Relaxed surfaces of Zn2SnGeN4 (Pmn21)

Miller indices refer to the conventional cell with roughly a = 6.6 Å, b = 5.8 Å, c = 5.4 Å. A slab's termination, or an adsorbate's site, needn't be the most stable one. Unless it was free, the lattice is the bulk crystal's, which may come from another functional.

A (210) slab (8 Ge, 32 N, 8 Sn and 16 Zn atoms), relaxed in r2SCAN:
64
Lattice="5.3409 0 0 0 13.1327 0 0 0 23.8938" pbc="T T F"
N 3.312 0.061 7.126
N 3.338 6.491 7.339
N 3.489 9.792 7.262
N 3.278 3.393 7.404
Sn 5.257 3.316 7.456
Zn 5.204 6.589 7.527
Zn 5.162 13.126 7.497
Ge 5.211 9.826 7.569
N 0.649 11.389 8.034
Sn 2.714 11.533 8.029
Zn 2.687 1.602 8.1
N 0.842 4.983 8.149
Ge 2.727 5.021 8.129
Zn 2.69 8.149 8.061
N 0.67 8.301 8.159
N 0.661 1.61 8.312
N 3.295 4.965 9.97
N 3.481 1.622 10.069
Ge 5.33 1.634 10.101
Zn 5.327 4.938 10.103
N 3.298 11.428 10.095
Zn 5.327 11.526 10.105
Sn 5.338 8.246 10.18
N 3.277 8.359 10.16
N 0.64 0.101 10.928
N 0.608 3.187 10.931
Zn 2.689 0.004 10.974
Sn 2.682 3.279 10.969
Zn 2.691 6.584 10.977
N 0.813 9.932 11.017
Ge 2.681 9.925 10.978
N 0.642 6.536 11.128
N 3.312 9.951 12.765
Sn 0.012 0.075 12.925
Zn 0.019 3.35 12.92
Ge 0.011 6.562 12.916
N 3.483 6.554 12.876
Zn 0.02 9.902 12.916
N 3.278 0.167 12.963
N 3.311 3.253 12.966
N 0.607 8.128 13.734
Sn 2.668 8.241 13.714
N 0.81 1.732 13.825
Ge 2.66 1.72 13.793
Zn 2.656 4.961 13.789
N 0.628 5.058 13.799
Zn 2.657 11.548 13.791
N 0.624 11.522 13.924
N 3.332 1.744 15.581
N 3.34 8.186 15.735
N 3.512 11.504 15.745
Zn 0.017 1.751 15.794
Zn 0.02 8.337 15.832
Ge 0.056 11.465 15.765
Sn 0.044 4.954 15.865
N 3.319 5.098 15.86
Ge 2.54 6.661 16.325
Sn 2.587 0.037 16.438
Zn 2.492 3.361 16.397
Zn 2.534 9.898 16.367
N 0.608 13.094 16.49
N 0.819 6.694 16.632
N 0.668 9.996 16.555
N 0.641 3.293 16.768

A (210) slab (12 Ge, 48 N, 12 Sn and 24 Zn atoms), relaxed in r2SCAN with the first 32 atoms held:
96
Lattice="5.3409 0 0 0 13.1327 0 0 0 29.539" pbc="T T F"
N 3.295 9.924 12.785
Sn 0 0.085 12.909
Zn 0.001 3.335 12.884
N 3.468 6.577 12.867
Ge 5.334 6.588 12.873
Zn 0.001 9.896 12.894
N 3.269 0.182 12.964
N 3.295 3.256 12.964
N 0.798 1.737 13.849
Ge 2.664 1.726 13.843
Zn 2.671 4.979 13.833
N 0.625 5.058 13.753
N 0.598 8.132 13.752
Sn 2.67 8.229 13.807
Zn 2.671 11.551 13.822
N 0.625 11.523 13.931
N 3.295 1.752 15.608
Zn 0.001 1.723 15.717
Sn 0 5.045 15.732
Zn 0.001 8.295 15.706
N 3.468 11.537 15.69
Ge 5.334 11.548 15.696
N 3.269 5.142 15.787
N 3.295 8.216 15.786
Sn 2.67 0.056 16.63
Zn 2.671 3.378 16.645
N 0.625 10.018 16.575
N 0.598 13.092 16.575
N 0.798 6.697 16.672
Ge 2.664 6.687 16.666
Zn 2.671 9.939 16.655
N 0.625 3.35 16.754
N 3.302 0.056 7.132
N 3.329 6.49 7.334
N 3.479 9.797 7.258
N 3.27 3.393 7.405
Sn 5.249 3.318 7.452
Zn 5.196 6.589 7.515
Zn 5.154 13.125 7.492
Ge 5.202 9.833 7.557
N 0.64 11.39 8.042
Sn 2.707 11.531 8.046
Zn 2.681 1.601 8.101
N 0.833 4.985 8.146
Ge 2.719 5.023 8.13
Zn 2.684 8.151 8.056
N 0.662 8.305 8.143
N 0.653 1.61 8.308
N 3.284 4.966 9.971
N 3.473 1.623 10.065
Ge 5.32 1.636 10.091
Zn 5.317 4.941 10.093
N 3.266 8.363 10.145
N 3.29 11.422 10.112
Zn 5.318 11.524 10.107
Sn 5.325 8.258 10.156
N 0.637 0.103 10.928
N 0.601 3.187 10.921
Zn 2.69 0.006 10.985
Sn 2.678 3.279 10.976
Zn 2.689 6.595 10.98
N 0.805 9.93 11.02
Ge 2.678 9.913 11.003
N 0.636 6.551 11.111
N 3.307 6.723 18.428
N 3.475 3.344 18.519
Ge 0.008 3.361 18.536
N 3.308 0.038 18.611
Zn 0.02 0.135 18.554
Zn 0.018 6.679 18.559
Sn 0.007 9.995 18.563
N 3.272 10.087 18.618
Zn 2.647 1.75 19.432
N 0.62 1.852 19.427
N 0.596 4.911 19.394
Sn 2.654 5.017 19.383
Zn 2.647 8.333 19.446
Ge 2.65 11.638 19.448
N 0.802 11.651 19.474
N 0.614 8.308 19.568
N 3.324 11.664 21.231
N 3.332 4.97 21.396
Ge 0.049 8.251 21.409
N 3.504 8.289 21.393
Zn 0.01 11.673 21.438
Sn 0.037 1.743 21.493
N 3.311 1.884 21.497
Zn 0.014 5.123 21.483
Zn 2.484 0.149 22.047
Ge 2.532 3.441 21.982
Zn 2.525 6.685 22.024
N 0.599 9.881 22.134
Sn 2.578 9.957 22.087
N 0.659 6.784 22.205
N 0.809 3.477 22.281
N 0.631 0.086 22.407
